Relaxed point defects in Mg2SnO4 (P4122)

Each is one defect in a periodic cell, named by the atoms that it adds and removes. Nearby atoms may have rearranged, and its site needn't be the most stable one. Unless it was free, the lattice is the bulk crystal's, which may come from another functional.

Sn in place of one O atom (Mg32O63Sn17, charge -1, atomic moments summing to 0.6 μB), loosely relaxed in r2SCAN:
112
Lattice="6.113 6.113 -8.6356 6.113 -6.113 -8.6356 -6.113 6.113 -8.6356" pbc="T T T"
Mg 4.667 6.094 -23.79
O 6.044 4.567 -23.67
O 4.571 3.19 -21.672
Mg 6.12 4.588 -21.568
Sn 3.089 4.693 -21.581
O 4.636 6.09 -21.641
O 7.715 3.17 -21.537
Mg 4.394 7.659 -20.416
Sn 7.587 3.052 -19.457
O 6.205 4.535 -19.492
O 2.945 4.587 -19.523
O 6.248 1.533 -19.422
O 2.942 1.551 -19.385
O 9.073 1.56 -19.374
O 2.839 7.657 -19.31
Mg 4.602 4.573 -18.365
O 7.735 2.934 -17.387
O 1.449 2.999 -17.417
Mg 0.052 1.414 -17.274
Sn 3.125 1.352 -17.332
Mg 6.167 1.432 -17.341
Sn 9.199 1.43 -17.297
O 4.749 2.938 -17.33
O 1.514 6.183 -17.336
O 1.539 9.036 -17.33
O 10.704 0.076 -17.213
O 4.576 6.21 -17.247
Sn 3.024 7.526 -17.241
Mg 1.533 4.557 -16.169
Mg 7.652 4.568 -16.222
O 6.223 1.499 -15.274
Mg 4.94 -0.061 -15.218
O 9.298 1.558 -15.216
Sn 4.789 3.042 -15.186
Sn -1.46 3.08 -15.154
O -0.077 7.65 -15.181
O 3.203 7.686 -15.192
O -0.198 1.526 -15.126
Mg -1.424 6.117 -15.109
Mg 4.69 6.11 -15.112
Sn -1.414 9.171 -15.125
O 9.33 -1.542 -15.028
O -0.108 4.582 -15.033
O 6.076 4.589 -15.047
O 3.159 4.771 -15.04
Sn 2.658 1.54 -14.741
Mg 7.698 1.536 -14.037
Mg 1.558 7.625 -14.04
Mg 0.532 1.463 -13.24
O 4.585 -2.906 -13.049
Sn 3.08 -1.394 -12.991
Mg 6.15 -1.441 -12.96
O 4.643 -0.09 -13.04
O -1.533 3.131 -13.035
Sn 3.081 4.688 -12.989
O -1.552 6.028 -13.026
O 4.586 6.088 -13.034
O 7.708 -2.919 -12.88
O 7.704 -0.066 -12.885
O 7.698 3.172 -12.863
O 4.632 3.32 -12.873
Sn -3.054 4.664 -12.949
Mg 0.012 4.734 -12.942
Mg 6.1 4.722 -12.949
O 1.557 6.051 -12.87
O 1.457 3.275 -12.793
O 1.462 -0.206 -12.745
Mg 4.566 1.576 -11.919
Mg -1.505 7.638 -11.868
O 2.968 -1.561 -10.892
O 6.195 -1.52 -10.915
O 0.095 1.55 -10.946
O -3.169 4.512 -10.888
O 2.933 4.595 -10.862
O 6.203 4.597 -10.881
O 6.193 -4.554 -10.772
Sn 7.547 -3.042 -10.795
Mg 1.441 -0.053 -10.758
Mg 7.506 0.005 -10.79
Sn 1.456 3.115 -10.766
Sn 7.502 3.073 -10.775
O 0.074 4.591 -10.843
Mg 1.454 6.117 -10.818
O 6.159 1.55 -10.718
O 2.912 1.562 -10.714
Mg 4.601 4.6 -9.75
Mg 4.616 -1.537 -9.74
Mg -1.523 4.535 -9.735
O -4.623 6.103 -8.852
O 1.599 6.175 -8.75
O 1.531 0.084 -8.723
Sn 3.061 1.425 -8.65
O 1.533 2.903 -8.714
O 4.567 -3.184 -8.584
O 4.56 0.068 -8.562
Mg -0.008 1.415 -8.641
Mg 6.107 1.412 -8.638
O -1.54 2.879 -8.59
O 4.546 2.932 -8.566
O -1.39 6.117 -8.643
Mg -4.565 4.627 -7.568
Mg 1.581 4.59 -7.586
O -0.058 1.522 -6.564
O 3.194 1.566 -6.568
Sn -1.404 3.035 -6.486
O 3.176 -1.55 -6.397
O -2.867 4.53 -6.434
O 0.017 4.496 -6.408
Mg 1.541 1.532 -5.397
O 1.562 -0.083 -4.261
Mg -1.521 1.558 -3.263
Mg 1.407 0.019 -2.199

Sn in place of one Mg atom (Mg31O64Sn17, charge +2), loosely relaxed in r2SCAN:
112
Lattice="6.113 6.113 -8.6356 6.113 -6.113 -8.6356 -6.113 6.113 -8.6356" pbc="T T T"
O 6.024 4.595 -23.695
Mg 4.64 6.083 -23.69
O 4.556 3.202 -21.673
O 4.571 6.052 -21.659
Mg 6.119 4.698 -21.59
O 7.674 3.19 -21.514
Mg 4.574 7.643 -20.478
O 2.947 4.559 -19.505
O 6.196 4.572 -19.511
Sn 7.539 3.062 -19.441
O 6.194 1.541 -19.35
O 2.91 1.554 -19.34
O 9.047 1.554 -19.319
O 2.914 7.67 -19.349
Mg 4.609 4.605 -18.35
O 1.52 2.891 -17.353
O 1.556 9.032 -17.352
O 1.534 0.092 -17.329
O 7.651 0.051 -17.333
Sn 3.148 1.435 -17.282
Mg 6.115 1.41 -17.272
Sn 9.088 1.437 -17.258
O 7.667 2.933 -17.342
O 1.544 6.183 -17.348
Mg 0.002 7.53 -17.272
Sn 3.061 7.537 -17.268
O 4.581 0.048 -17.21
O 10.692 0.085 -17.215
O 4.565 2.934 -17.203
O 4.571 6.189 -17.194
Mg 1.541 4.621 -16.163
Mg 1.547 10.628 -16.156
O -0.078 1.538 -15.212
O 6.035 1.541 -15.194
O 3.182 1.553 -15.222
O 9.317 1.552 -15.201
O -0.068 7.658 -15.182
O 3.192 7.67 -15.188
Mg 4.702 -0.013 -15.103
Sn -1.486 3.089 -15.061
Sn 4.69 3.061 -15.104
O -0.089 4.54 -15.05
Mg -1.417 6.125 -15.114
Mg 4.694 6.117 -15.112
Sn -1.424 9.165 -15.118
O 3.197 -1.555 -15.037
O 6.038 -1.547 -15.037
O 9.307 -1.544 -15.042
O 3.191 4.547 -15.034
O 6.034 4.572 -15.034
Mg 1.582 1.533 -13.997
Mg 7.627 1.535 -14.014
Mg 1.541 7.646 -14.035
O 4.564 -2.923 -13.026
Sn 3.065 -1.43 -12.957
Mg 6.11 -1.417 -12.965
Sn 9.176 -1.42 -12.961
O 4.573 -0.074 -13.023
O -1.565 3.181 -13.02
O 4.556 3.188 -13.03
Sn 3.054 4.683 -12.954
Mg 6.109 4.699 -12.955
O -1.544 6.031 -13.03
O 4.569 6.035 -13.018
O 7.68 -2.933 -12.893
O 1.548 -0.081 -12.888
O 7.66 -0.082 -12.878
O 1.552 3.191 -12.881
O 7.672 3.203 -12.872
Mg 0.006 4.697 -12.944
O 1.545 6.038 -12.886
Mg 4.576 1.532 -11.873
Mg -1.512 7.648 -11.894
Mg 4.535 7.648 -11.907
Sn 7.602 -3.017 -10.856
O 2.923 -1.564 -10.876
O 6.204 -1.571 -10.86
O -3.19 4.569 -10.865
O 0.079 4.566 -10.873
O 2.918 4.558 -10.875
Mg 1.422 0.006 -10.796
Mg 7.534 0.011 -10.794
Sn 1.427 3.048 -10.793
Sn 7.542 3.052 -10.792
O 6.205 4.596 -10.849
Mg 1.414 6.101 -10.806
O 6.197 -4.573 -10.691
O 0.076 1.54 -10.724
O 6.186 1.545 -10.726
O 2.925 1.557 -10.72
Mg 4.568 4.512 -9.755
Mg 4.574 -1.487 -9.748
Mg -1.517 4.544 -9.725
O 1.545 0.075 -8.713
O 1.56 2.917 -8.717
Sn 6.107 -4.681 -8.632
O 4.595 -3.215 -8.561
O 4.572 0.072 -8.56
Mg 0.002 1.417 -8.637
Sn 3.053 1.425 -8.641
O -1.557 2.916 -8.555
O 4.56 2.917 -8.557
Mg 1.51 -1.511 -7.557
Mg 1.523 4.545 -7.549
O -0.075 1.54 -6.55
O 3.203 1.557 -6.56
Sn -1.423 3.05 -6.477
O 3.172 -1.556 -6.401
Mg 1.541 1.53 -5.433
Sn 3.05 -1.418 -4.31
O 1.543 -0.059 -4.249
Mg 1.477 -0.031 -2.219

Mg in place of one Sn atom (Mg81O160Sn39, charge -2), relaxed in r2SCAN:
280
Lattice="6.113 12.2261 -8.6356 6.113 12.2261 8.6356 12.2261 -6.113 -8.6356" pbc="T T T"
Mg 16.932 6.116 -15.114
O 18.249 7.655 -15.147
O 16.78 3.184 -13.026
Sn 15.283 4.68 -12.954
O 16.792 6.03 -13.016
O 16.779 9.309 -13.025
Mg 18.344 10.807 -12.956
O 13.767 6.034 -12.883
O 13.78 9.3 -12.877
O 19.886 9.305 -12.871
Mg 16.811 7.649 -11.88
O 12.302 4.568 -10.865
O 15.145 4.56 -10.871
O 12.298 10.675 -10.874
O 15.147 10.667 -10.873
O 18.412 10.685 -10.859
Mg 13.649 -0.021 -10.792
Sn 13.655 3.052 -10.792
Mg 13.644 6.113 -10.796
Sn 13.648 9.172 -10.797
Sn 19.768 9.171 -10.799
Mg 19.764 12.223 -10.796
Sn 13.701 -3.093 -10.726
O 12.301 1.542 -10.724
O 15.147 1.565 -10.717
O 12.303 7.649 -10.726
O 15.148 7.669 -10.717
O 18.413 7.657 -10.718
O 18.422 13.772 -10.724
O 21.264 13.787 -10.713
Mg 10.69 4.576 -9.717
Mg 16.803 4.58 -9.714
Mg 10.679 10.742 -9.685
Mg 16.8 10.697 -9.713
O 13.766 0.085 -8.701
O 13.779 2.927 -8.712
O 13.769 6.19 -8.707
O 7.67 9.02 -8.712
O 13.779 9.038 -8.714
O 7.639 12.275 -8.716
O 13.773 12.307 -8.722
O 19.885 12.306 -8.704
Mg 12.125 13.631 -8.659
O 19.896 15.151 -8.712
Mg 12.327 -4.708 -8.612
O 10.683 0.073 -8.566
Mg 12.229 1.413 -8.635
Sn 15.282 1.424 -8.635
O 10.67 2.92 -8.558
O 10.685 6.18 -8.566
O 16.794 6.193 -8.565
Sn 9.171 7.538 -8.637
Mg 12.22 7.535 -8.635
Sn 15.279 7.548 -8.637
Mg 18.341 7.536 -8.633
O 10.672 9.019 -8.559
O 16.782 9.036 -8.558
O 10.7 12.274 -8.555
O 16.796 12.307 -8.564
Mg 18.336 13.646 -8.636
Sn 15.27 13.657 -8.639
Sn 21.4 13.66 -8.635
O 16.791 15.148 -8.557
Mg 13.763 -1.573 -7.58
Mg 7.648 4.575 -7.558
Mg 13.761 4.58 -7.555
Mg 7.66 10.742 -7.587
Mg 13.728 10.714 -7.561
Mg 19.875 10.693 -7.55
Mg 19.878 16.81 -7.555
O 9.302 1.555 -6.554
O 15.416 1.565 -6.555
O 9.307 7.653 -6.555
O 15.415 7.669 -6.557
Mg 10.752 12.256 -6.554
O 15.423 13.781 -6.551
O 21.533 13.785 -6.558
O 9.297 -4.555 -6.546
Sn 10.805 -3.057 -6.479
Mg 10.81 -0.005 -6.475
O 12.148 1.545 -6.545
Sn 10.796 3.055 -6.476
Mg 10.806 6.116 -6.477
Mg 16.922 6.116 -6.474
O 6.036 7.649 -6.548
O 12.151 7.651 -6.547
O 18.265 7.661 -6.544
Sn 4.692 9.17 -6.475
Sn 10.796 9.173 -6.475
Sn 16.908 9.174 -6.477
Mg 16.921 12.226 -6.475
O 9.323 13.781 -6.517
O 12.167 13.766 -6.542
O 18.266 13.772 -6.547
Sn 10.751 15.246 -6.545
Sn 16.908 15.282 -6.48
Mg 16.916 18.337 -6.477
O 9.302 -1.551 -6.395
O 12.147 -1.536 -6.398
O 6.04 4.567 -6.41
O 9.306 4.554 -6.399
O 12.15 4.569 -6.406
O 15.415 4.56 -6.4
O 9.289 10.633 -6.383
O 6.04 10.675 -6.395
O 12.148 10.672 -6.386
O 15.408 10.672 -6.403
O 18.26 10.684 -6.408
O 12.132 16.786 -6.396
O 15.412 16.781 -6.402
O 18.263 16.796 -6.407
O 21.529 16.779 -6.395
Mg 7.64 1.533 -5.39
Mg 13.764 1.523 -5.397
Mg 7.651 7.655 -5.403
Mg 13.758 7.652 -5.396
Mg 7.693 13.758 -5.443
Mg 13.744 13.757 -5.409
Mg 19.877 13.759 -5.398
Mg 19.874 19.873 -5.398
O 10.682 -0.074 -4.385
O 4.565 3.189 -4.399
O 10.676 3.191 -4.397
O 16.78 3.193 -4.398
O 4.569 6.036 -4.398
O 10.685 6.033 -4.387
O 16.791 6.041 -4.394
O 10.666 9.292 -4.388
O 16.773 9.3 -4.403
O 10.686 12.135 -4.374
O 16.801 12.144 -4.391
O 10.669 15.434 -4.399
O 16.787 15.415 -4.396
O 10.681 18.274 -4.381
O 16.794 18.262 -4.388
Mg 6.109 -1.417 -4.315
Sn 9.17 -1.432 -4.317
O 7.659 -0.082 -4.252
Mg 6.109 4.693 -4.316
Sn 9.168 4.683 -4.316
Mg 12.227 4.693 -4.317
Sn 15.285 4.686 -4.317
O 7.659 6.041 -4.252
Mg 6.118 10.81 -4.319
Sn 9.173 10.801 -4.321
Mg 12.22 10.815 -4.328
Sn 15.284 10.797 -4.317
Mg 18.355 10.788 -4.297
O 19.885 12.161 -4.253
Sn 9.176 16.904 -4.332
Mg 12.209 16.899 -4.34
Sn 15.279 16.906 -4.32
Mg 18.337 16.918 -4.318
O 13.77 -0.074 -4.236
O 7.676 3.196 -4.247
O 13.783 3.191 -4.239
O 13.769 6.036 -4.247
O 7.665 9.3 -4.23
O 13.783 9.303 -4.235
O 19.894 9.322 -4.237
O 7.655 12.151 -4.24
O 13.776 12.151 -4.24
O 13.792 15.409 -4.236
O 19.892 15.418 -4.239
O 13.765 18.252 -4.249
Mg 10.688 13.77 -3.275
Mg 4.533 1.529 -3.192
Mg 10.693 1.535 -3.235
Mg 4.576 7.633 -3.236
Mg 10.692 7.646 -3.239
Mg 16.822 7.649 -3.229
Mg 16.807 13.752 -3.241
Mg 10.696 19.876 -3.238
Mg 16.8 19.878 -3.235
Mg 7.521 0.002 -2.157
Sn 7.536 3.056 -2.157
Sn 13.661 3.059 -2.157
O 2.938 4.593 -2.239
O 6.194 4.578 -2.238
O 9.04 4.563 -2.241
O 12.305 4.571 -2.228
O 15.156 4.56 -2.234
Mg 7.528 6.11 -2.158
Mg 13.651 6.116 -2.155
Sn 7.543 9.169 -2.156
Sn 13.658 9.169 -2.157
O 6.188 10.683 -2.225
O 9.031 10.666 -2.23
O 12.306 10.681 -2.226
O 15.157 10.667 -2.233
O 18.433 10.674 -2.24
Mg 7.534 12.229 -2.164
Mg 13.645 12.223 -2.162
Sn 13.653 15.28 -2.162
O 9.031 16.784 -2.235
O 12.305 16.793 -2.23
O 15.15 16.778 -2.238
Mg 13.642 18.338 -2.163
Sn 13.656 21.4 -2.161
O 6.205 1.542 -2.123
O 2.904 1.555 -2.118
O 9.044 1.56 -2.088
O 6.189 7.657 -2.086
O 9.035 7.664 -2.078
O 12.302 7.654 -2.088
O 15.145 7.667 -2.083
O 18.399 7.654 -2.095
O 9.037 13.783 -2.081
O 12.298 13.768 -2.093
O 15.15 13.779 -2.081
O 12.303 19.878 -2.087
O 15.145 19.879 -2.083
Mg 4.577 4.54 -1.057
Mg 10.689 4.575 -1.079
Mg 16.838 4.601 -1.074
Mg 10.692 10.692 -1.084
Mg 16.842 10.674 -1.083
Mg 10.69 16.805 -1.086
O 1.505 2.944 -0.065
O 7.696 2.931 -0.09
O 7.655 6.185 -0.067
O 13.771 6.191 -0.07
O 7.668 9.033 -0.074
O 13.775 9.032 -0.078
O 7.656 12.303 -0.071
O 13.767 12.301 -0.072
O 13.784 15.143 -0.08
O 7.669 15.15 -0.078
O 13.771 18.405 -0.072
Mg 3.056 1.39 0
Mg 6.109 7.526 0.001
Sn 9.167 7.537 0.002
Mg 12.231 7.531 0
Sn 15.296 7.544 0.005
Mg 12.223 13.645 -0.003
Sn 15.284 13.65 -0.001
Sn 9.169 13.658 0
Mg 12.233 19.758 -0.001
O 4.609 2.944 0.065
O 4.571 6.197 0.065
O 10.685 6.187 0.07
O 16.792 6.194 0.087
O 4.555 9.04 0.077
O 10.669 9.032 0.076
O 16.758 9.044 0.09
O 10.68 12.301 0.071
O 10.67 15.149 0.077
O 10.684 18.416 0.069
O 10.673 21.265 0.078
Mg 7.61 4.561 1.083
Mg 7.647 10.694 1.085
Mg 13.766 10.687 1.078
O 6.034 7.654 2.086
O 9.302 7.661 2.08
O 12.147 7.653 2.088
O 9.3 13.783 2.08
O 12.151 13.768 2.082
O 3.175 4.593 2.24
Mg 4.69 6.092 2.156
Sn 4.683 9.167 2.158
Sn 10.795 9.167 2.158
O 6.032 10.683 2.226
O 9.307 10.665 2.23
O 12.151 10.679 2.224
Mg 10.806 12.226 2.163
Sn 10.795 15.281 2.164
O 9.307 16.783 2.235
Mg 10.805 18.334 2.162
Mg 7.641 7.638 3.239
Mg 7.649 13.771 3.274
O 10.674 9.298 4.231
O 10.685 12.148 4.24
Mg 6.122 10.817 4.328
Sn 9.166 10.799 4.32
Sn 9.163 16.903 4.332
O 7.671 9.29 4.387
O 7.655 12.135 4.373
O 9.05 10.634 6.383
O 6.191 10.673 6.385
Mg 7.588 12.257 6.553
